Relaxed structures from a DFT study of trimethyl(pyrrolidino)silane adsorbed on W(110), with half a layer of O in threefold hollows (2×1)

They can include metastable forms and reference structures, such as a clean host or a free molecule. Learned potentials proposed many of the starting structures, and made any amorphous part.

A slab (C7H17NO8SiW64), relaxed in r2SCAN+rVV10 with the first 32 atoms held:
98
Lattice="10.9511 0 0 -3.6504 10.3248 0 0 0 32" pbc="T T F"
W 0.913 1.291 5
W 3.65 1.291 5
W 6.388 1.291 5
W 9.126 1.291 5
W 0 3.872 5
W 2.738 3.872 5
W 5.476 3.872 5
W 8.213 3.872 5
W -0.913 6.453 5
W 1.825 6.453 5
W 4.563 6.453 5
W 7.301 6.453 5
W -1.825 9.034 5
W 0.913 9.034 5
W 3.65 9.034 5
W 6.388 9.034 5
W 0 0 7.235
W 2.738 0 7.235
W 5.476 0 7.235
W 8.213 0 7.235
W -0.913 2.581 7.235
W 1.825 2.581 7.235
W 4.563 2.581 7.235
W 7.301 2.581 7.235
W -1.825 5.162 7.235
W 0.913 5.162 7.235
W 3.65 5.162 7.235
W 6.388 5.162 7.235
W -2.738 7.744 7.235
W 0 7.744 7.235
W 2.738 7.744 7.235
W 5.476 7.744 7.235
W 0.902 1.301 9.5
W 3.631 1.304 9.463
W 6.378 1.3 9.496
W 9.108 1.301 9.458
W -0.015 3.886 9.506
W 2.719 3.882 9.46
W 5.466 3.881 9.498
W 8.198 3.885 9.464
W -0.919 6.465 9.5
W 1.807 6.465 9.459
W 4.556 6.462 9.496
W 7.289 6.462 9.464
W -1.833 9.046 9.497
W 3.64 9.043 9.498
W 6.37 9.045 9.456
W 0.896 9.052 9.458
W 8.114 7.833 11.65
W 5.375 0.085 11.662
W 10.852 0.082 11.665
W 1.835 2.556 11.72
W 7.308 2.553 11.703
W 4.457 2.664 11.665
W 9.935 2.66 11.664
W 0.925 5.136 11.713
W 6.388 5.135 11.71
W 3.543 5.247 11.659
W 9.013 5.227 11.713
W 0.015 7.717 11.709
W 5.491 7.718 11.712
W 2.642 7.827 11.661
W -0.9 10.302 11.718
W 4.58 10.296 11.71
O 1.329 0.904 12.865
O 6.82 0.901 12.856
O 0.418 3.486 12.868
O 5.911 3.489 12.863
O -0.442 6.09 12.873
O 4.98 6.063 12.86
O -1.397 8.649 12.857
O 4.075 8.648 12.86
H 8.288 5.075 13.734
H 8.922 1.833 14.332
H 6.549 7.032 14.668
H -1.992 7.163 14.73
H 5.709 1.812 14.908
H -1.426 4.524 14.916
C 8.55 5.012 14.89
H 5.552 5.029 15.297
C 9.001 1.795 15.424
C 8.496 6.443 15.404
N 7.535 4.32 15.575
C 6.993 6.654 15.593
H 8.984 0.738 15.706
H 9.979 2.198 15.7
C 6.44 5.248 15.9
C 5.941 1.887 15.97
Si 7.593 2.703 16.239
H 5.934 0.879 16.392
H -1.926 6.482 16.361
H 6.761 7.372 16.38
H 5.141 2.453 16.456
H 6.162 5.137 16.954
C 7.912 2.821 18.081
H 8.871 3.302 18.288
H 7.933 1.826 18.534
H 7.134 3.393 18.591

A slab (C7H17NO8SiW64), relaxed in r2SCAN+rVV10 with the first 32 atoms held:
98
Lattice="10.9511 0 0 -3.6504 10.3248 0 0 0 32" pbc="T T F"
W 0.913 1.291 5
W 3.65 1.291 5
W 6.388 1.291 5
W 9.126 1.291 5
W 0 3.872 5
W 2.738 3.872 5
W 5.476 3.872 5
W 8.213 3.872 5
W -0.913 6.453 5
W 1.825 6.453 5
W 4.563 6.453 5
W 7.301 6.453 5
W -1.825 9.034 5
W 0.913 9.034 5
W 3.65 9.034 5
W 6.388 9.034 5
W 0 0 7.235
W 2.738 0 7.235
W 5.476 0 7.235
W 8.213 0 7.235
W -0.913 2.581 7.235
W 1.825 2.581 7.235
W 4.563 2.581 7.235
W 7.301 2.581 7.235
W -1.825 5.162 7.235
W 0.913 5.162 7.235
W 3.65 5.162 7.235
W 6.388 5.162 7.235
W -2.738 7.744 7.235
W 0 7.744 7.235
W 2.738 7.744 7.235
W 5.476 7.744 7.235
W 0.901 1.303 9.502
W 3.632 1.3 9.459
W 6.378 1.3 9.499
W 9.11 1.305 9.466
W -0.008 3.883 9.501
W 2.72 3.885 9.457
W 5.467 3.881 9.498
W 8.201 3.88 9.467
W -0.922 6.464 9.499
W 1.809 6.471 9.456
W 4.554 6.462 9.498
W 7.283 6.463 9.46
W -1.836 9.044 9.5
W 0.893 9.046 9.461
W 3.64 9.044 9.498
W 6.37 9.044 9.459
W 5.37 0.081 11.665
W 10.847 0.074 11.661
W 1.837 2.556 11.706
W 7.306 2.554 11.716
W 9.926 2.647 11.714
W 4.458 2.667 11.658
W 0.928 5.14 11.703
W 6.405 5.136 11.718
W 3.554 5.249 11.657
W 9.027 5.242 11.662
W 0.012 7.719 11.717
W 5.49 7.717 11.713
W 2.637 7.831 11.664
W 8.114 7.823 11.664
W -0.899 10.297 11.714
W 4.567 10.296 11.702
O 1.341 0.906 12.855
O 6.811 0.904 12.861
O 0.466 3.523 12.864
O 5.895 3.484 12.86
O -0.488 6.067 12.857
O 4.984 6.067 12.858
O -1.409 8.648 12.865
O 4.08 8.649 12.861
H 9.794 1.984 13.878
H 6.689 9.688 14.305
H 2.678 3.684 14.366
H 8.208 0.443 14.79
C 9.763 1.976 15.038
H -0.107 4.98 15.027
H 3.169 2.212 15.208
H 1.371 0.198 15.267
H 9.243 2.899 15.299
C 6.549 10.002 15.35
C 9.056 0.685 15.431
C 2.764 3.218 15.352
N 0.108 1.882 15.609
C 0.469 0.471 15.823
H 3.502 3.792 15.921
H 6.379 9.095 15.931
C 0.191 4.778 16.057
Si 1.112 3.171 16.226
H 0.833 5.603 16.378
H 8.693 0.776 16.459
H -0.704 4.798 16.685
H 0.664 0.296 16.889
C 1.452 2.811 18.033
H 2.061 1.914 18.166
H 2 3.642 18.484
H 0.526 2.676 18.598

A slab (C7H17NO8SiW64), relaxed in r2SCAN+rVV10 with the first 32 atoms held:
98
Lattice="10.9511 0 0 -3.6504 10.3248 0 0 0 32" pbc="T T F"
W 0.913 1.291 5
W 3.65 1.291 5
W 6.388 1.291 5
W 9.126 1.291 5
W 0 3.872 5
W 2.738 3.872 5
W 5.476 3.872 5
W 8.213 3.872 5
W -0.913 6.453 5
W 1.825 6.453 5
W 4.563 6.453 5
W 7.301 6.453 5
W -1.825 9.034 5
W 0.913 9.034 5
W 3.65 9.034 5
W 6.388 9.034 5
W 0 0 7.235
W 2.738 0 7.235
W 5.476 0 7.235
W 8.213 0 7.235
W -0.913 2.581 7.235
W 1.825 2.581 7.235
W 4.563 2.581 7.235
W 7.301 2.581 7.235
W -1.825 5.162 7.235
W 0.913 5.162 7.235
W 3.65 5.162 7.235
W 6.388 5.162 7.235
W -2.738 7.744 7.235
W 0 7.744 7.235
W 2.738 7.744 7.235
W 5.476 7.744 7.235
W 0.902 1.3 9.499
W 3.632 1.304 9.456
W 6.38 1.303 9.496
W 9.11 1.306 9.459
W -0.01 3.881 9.498
W 2.719 3.883 9.46
W 5.465 3.882 9.5
W 8.195 3.884 9.463
W -0.921 6.461 9.498
W 1.81 6.466 9.465
W 4.548 6.468 9.504
W 7.283 6.463 9.46
W -1.832 9.044 9.495
W 0.901 9.043 9.462
W 3.643 9.046 9.502
W 6.37 9.046 9.46
W 5.38 0.094 11.644
W 10.856 0.083 11.663
W 1.841 2.555 11.715
W 7.314 2.556 11.719
W 4.464 2.667 11.665
W 9.939 2.665 11.663
W 0.924 5.136 11.711
W 6.402 5.136 11.717
W 3.549 5.245 11.662
W 9.023 5.243 11.665
W 0.002 7.718 11.703
W 5.49 7.719 11.713
W 2.629 7.814 11.715
W 8.105 7.827 11.657
W -0.897 10.302 11.705
W 4.578 10.298 11.713
O 1.339 0.903 12.861
O 6.812 0.9 12.861
O 0.423 3.483 12.861
O 5.894 3.485 12.863
O -0.484 6.07 12.86
O 4.993 6.064 12.863
O -1.395 8.647 12.85
O 4.119 8.667 12.878
H 1.833 7.815 13.753
H 3.871 0.322 14.308
H 1.6 5.231 14.611
H 3.644 6.552 14.755
C 1.978 7.973 14.915
H 2.438 8.96 14.969
H -2.301 8.782 15.093
C 3.959 0.434 15.395
C 2.823 6.815 15.422
H -0.391 6.066 15.54
H 4.985 0.744 15.607
C 1.772 5.718 15.577
N 0.738 7.87 15.585
H 3.295 1.254 15.682
C 0.508 6.476 16.009
C -1.993 8.823 16.138
H 2.056 4.94 16.287
Si -0.174 9.191 16.281
H 3.242 7.094 16.394
H -2.243 7.867 16.606
H -2.58 9.597 16.639
H 0.371 6.435 17.097
C 0.272 9.349 18.095
H 1.341 9.536 18.225
H -0.269 10.181 18.554
H 0.018 8.447 18.657

A slab (C7H17NO8SiW64), relaxed in r2SCAN+rVV10 with the first 32 atoms held:
98
Lattice="10.9511 0 0 -3.6504 10.3248 0 0 0 32" pbc="T T F"
W 0.913 1.291 5
W 3.65 1.291 5
W 6.388 1.291 5
W 9.126 1.291 5
W 0 3.872 5
W 2.738 3.872 5
W 5.476 3.872 5
W 8.213 3.872 5
W -0.913 6.453 5
W 1.825 6.453 5
W 4.563 6.453 5
W 7.301 6.453 5
W -1.825 9.034 5
W 0.913 9.034 5
W 3.65 9.034 5
W 6.388 9.034 5
W 0 0 7.235
W 2.738 0 7.235
W 5.476 0 7.235
W 8.213 0 7.235
W -0.913 2.581 7.235
W 1.825 2.581 7.235
W 4.563 2.581 7.235
W 7.301 2.581 7.235
W -1.825 5.162 7.235
W 0.913 5.162 7.235
W 3.65 5.162 7.235
W 6.388 5.162 7.235
W -2.738 7.744 7.235
W 0 7.744 7.235
W 2.738 7.744 7.235
W 5.476 7.744 7.235
W 0.903 1.299 9.499
W 3.632 1.302 9.457
W 6.38 1.303 9.496
W 9.11 1.308 9.457
W -0.01 3.881 9.497
W 2.72 3.881 9.458
W 5.464 3.882 9.501
W 8.194 3.885 9.462
W -0.922 6.462 9.498
W 1.81 6.466 9.464
W 4.549 6.467 9.505
W 7.281 6.464 9.461
W -1.832 9.043 9.499
W 0.9 9.043 9.464
W 3.643 9.047 9.501
W 6.37 9.046 9.46
W 5.378 0.086 11.648
W 10.854 0.084 11.661
W 1.841 2.553 11.714
W 7.313 2.557 11.717
W 4.463 2.664 11.663
W 9.938 2.665 11.663
W 0.921 5.132 11.701
W 6.398 5.137 11.721
W 3.55 5.242 11.661
W 9.019 5.244 11.663
W 0.002 7.717 11.711
W 5.487 7.718 11.714
W 2.624 7.81 11.707
W 8.106 7.826 11.662
W -0.897 10.299 11.716
W 4.58 10.299 11.708
O 1.336 0.905 12.86
O 6.814 0.904 12.855
O 0.426 3.484 12.858
O 5.893 3.483 12.864
O -0.483 6.062 12.857
O 4.98 6.067 12.868
O -1.403 8.645 12.863
O 4.115 8.676 12.869
H 1.964 7.508 13.825
H 4.316 0.541 14.332
H 2.13 5.231 14.323
C 2.253 7.326 14.945
H 3.28 7.681 15.011
H -0.533 7.41 15.085
H 3.566 10.147 15.103
C 2.046 5.837 15.233
H 2.953 0.052 15.34
H -0.03 5.12 15.291
C 3.972 0.446 15.37
H 3.932 1.457 15.785
N 1.364 8.011 15.808
H 2.823 5.486 15.915
C 0.643 5.75 15.873
C 0.148 7.205 15.923
C 3.244 10.205 16.144
Si 1.475 9.668 16.347
H 7.007 0.92 16.46
H 3.921 9.596 16.749
H -0.381 7.443 16.849
H 0.71 5.333 16.878
C 0.952 9.715 18.14
H -0.096 9.437 18.27
H 4.718 0.402 18.538
H 1.559 9.043 18.75

A slab (C7H17NO8SiW64), relaxed in rev-vdW-DF2 with the first 32 atoms held:
98
Lattice="10.9873 0 0 -3.6624 10.3589 0 0 0 32.1056" pbc="T T F"
W 0.916 1.295 5.017
W 3.662 1.295 5.017
W 6.409 1.295 5.017
W 9.156 1.295 5.017
W 0 3.885 5.017
W 2.747 3.885 5.017
W 5.494 3.885 5.017
W 8.24 3.885 5.017
W -0.916 6.474 5.017
W 1.831 6.474 5.017
W 4.578 6.474 5.017
W 7.325 6.474 5.017
W -1.831 9.064 5.017
W 0.916 9.064 5.017
W 3.662 9.064 5.017
W 6.409 9.064 5.017
W 0 0 7.259
W 2.747 0 7.259
W 5.494 0 7.259
W 8.24 0 7.259
W -0.916 2.59 7.259
W 1.831 2.59 7.259
W 4.578 2.59 7.259
W 7.325 2.59 7.259
W -1.831 5.179 7.259
W 0.916 5.179 7.259
W 3.662 5.179 7.259
W 6.409 5.179 7.259
W -2.747 7.77 7.259
W 0 7.77 7.259
W 2.747 7.77 7.259
W 5.494 7.77 7.259
W 0.904 1.305 9.529
W 3.642 1.31 9.492
W 6.398 1.304 9.525
W 9.137 1.306 9.487
W -0.016 3.899 9.534
W 2.727 3.896 9.489
W 5.483 3.893 9.528
W 8.224 3.899 9.493
W -0.923 6.486 9.529
W 1.813 6.488 9.488
W 4.57 6.483 9.526
W 7.312 6.485 9.493
W -1.84 9.076 9.526
W 0.898 9.083 9.486
W 3.652 9.073 9.527
W 6.391 9.076 9.486
W 5.388 0.092 11.698
W 10.883 0.089 11.703
W 7.327 2.567 11.737
W 4.467 2.679 11.703
W 9.963 2.675 11.701
W 0.922 5.158 11.744
W 6.403 5.155 11.741
W 3.55 5.271 11.698
W 9.037 5.25 11.749
W 0.009 7.748 11.741
W 5.504 7.747 11.744
W 2.646 7.86 11.698
W 8.137 7.864 11.688
W -0.909 10.34 11.75
W 4.588 10.334 11.742
W 1.835 2.569 11.751
O 1.336 0.911 12.909
O 6.843 0.908 12.901
O 0.423 3.502 12.912
O 5.929 3.503 12.909
O -0.442 6.117 12.915
O 4.998 6.087 12.905
O -1.401 8.681 12.902
O 4.091 8.68 12.905
H 8.36 5.061 13.823
H 9.025 1.762 14.411
H 6.524 6.967 14.772
H -2.045 7.192 14.818
H -1.376 4.563 15.022
C 8.612 5.017 14.986
H 5.863 1.699 15.066
H 5.594 4.927 15.434
C 9.168 1.787 15.504
C 8.507 6.45 15.501
H 10.145 2.255 15.704
N 7.617 4.287 15.675
C 6.993 6.608 15.701
H 9.221 0.741 15.846
C 6.494 5.18 16.022
C 6.115 1.79 16.132
Si 7.752 2.667 16.356
H -1.942 6.512 16.462
H 6.74 7.325 16.494
H 6.156 0.777 16.561
H 5.299 2.332 16.636
H 6.238 5.063 17.09
C 8.127 2.825 18.195
H 9.089 3.334 18.361
H 8.186 1.831 18.667
H 7.347 3.394 18.723

A slab (C7H17NO8SiW64), relaxed in vdW-DF2 with the first 32 atoms held:
98
Lattice="11.2424 0 0 -3.7475 10.5994 0 0 0 32.8512" pbc="T T F"
W 0.937 1.325 5.133
W 3.747 1.325 5.133
W 6.558 1.325 5.133
W 9.369 1.325 5.133
W 0 3.975 5.133
W 2.811 3.975 5.133
W 5.622 3.975 5.133
W 8.431 3.975 5.133
W -0.937 6.625 5.133
W 1.873 6.625 5.133
W 4.684 6.625 5.133
W 7.495 6.625 5.133
W -1.874 9.274 5.133
W 0.937 9.274 5.133
W 3.747 9.274 5.133
W 6.558 9.274 5.133
W 0 0 7.427
W 2.811 0 7.427
W 5.622 0 7.427
W 8.431 0 7.427
W -0.937 2.65 7.427
W 1.873 2.65 7.427
W 4.684 2.65 7.427
W 7.495 2.65 7.427
W -1.874 5.299 7.427
W 0.937 5.299 7.427
W 3.747 5.299 7.427
W 6.558 5.299 7.427
W -2.811 7.95 7.427
W 0 7.95 7.427
W 2.811 7.95 7.427
W 5.622 7.95 7.427
W 3.727 1.34 9.714
W 9.35 1.337 9.709
W 2.791 3.987 9.712
W 8.415 3.989 9.713
W 1.855 6.638 9.711
W 7.48 6.637 9.712
W 0.918 9.292 9.709
W 6.539 9.287 9.708
W 0.928 1.335 9.755
W 6.549 1.335 9.751
W -0.012 3.988 9.757
W 5.613 3.984 9.752
W -0.943 6.635 9.755
W 4.677 6.634 9.751
W -1.881 9.286 9.752
W 3.739 9.284 9.753
W 5.504 0.092 11.974
W 11.127 0.09 11.976
W 1.898 2.618 12.03
W 7.517 2.617 12.015
W 4.564 2.739 11.977
W 10.187 2.737 11.972
W 0.964 5.268 12.024
W 6.573 5.265 12.017
W 3.626 5.391 11.974
W 9.241 5.378 12.004
W 0.029 7.919 12.022
W 5.65 7.918 12.023
W 2.698 8.042 11.973
W 8.316 8.043 11.965
W -0.91 10.569 12.03
W 4.713 10.566 12.021
O 1.371 0.92 13.188
O 7.005 0.92 13.18
O 0.434 3.571 13.189
O 6.07 3.572 13.186
O -0.463 6.242 13.187
O 5.123 6.218 13.184
O -1.434 8.869 13.183
O 4.189 8.87 13.184
H 8.626 5.107 14.368
H 9.224 1.776 14.917
H 6.65 7.074 15.262
H -2.177 7.29 15.325
H 6.064 1.736 15.437
C 8.805 5.103 15.495
H -1.437 4.686 15.624
H 5.776 4.971 15.75
C 9.352 1.828 16.002
C 8.641 6.549 16.004
H 10.309 2.317 16.202
N 7.781 4.342 16.174
C 7.104 6.68 16.173
H 9.423 0.799 16.369
C 6.602 5.223 16.426
C 6.267 1.807 16.508
Si 7.896 2.705 16.826
H 6.302 0.79 16.913
H 5.426 2.322 16.982
H -2.095 6.643 16.969
H 6.833 7.351 16.989
H 6.245 5.086 17.452
C 8.196 2.794 18.698
H 9.143 3.292 18.922
H 8.231 1.793 19.138
H 7.4 3.348 19.205
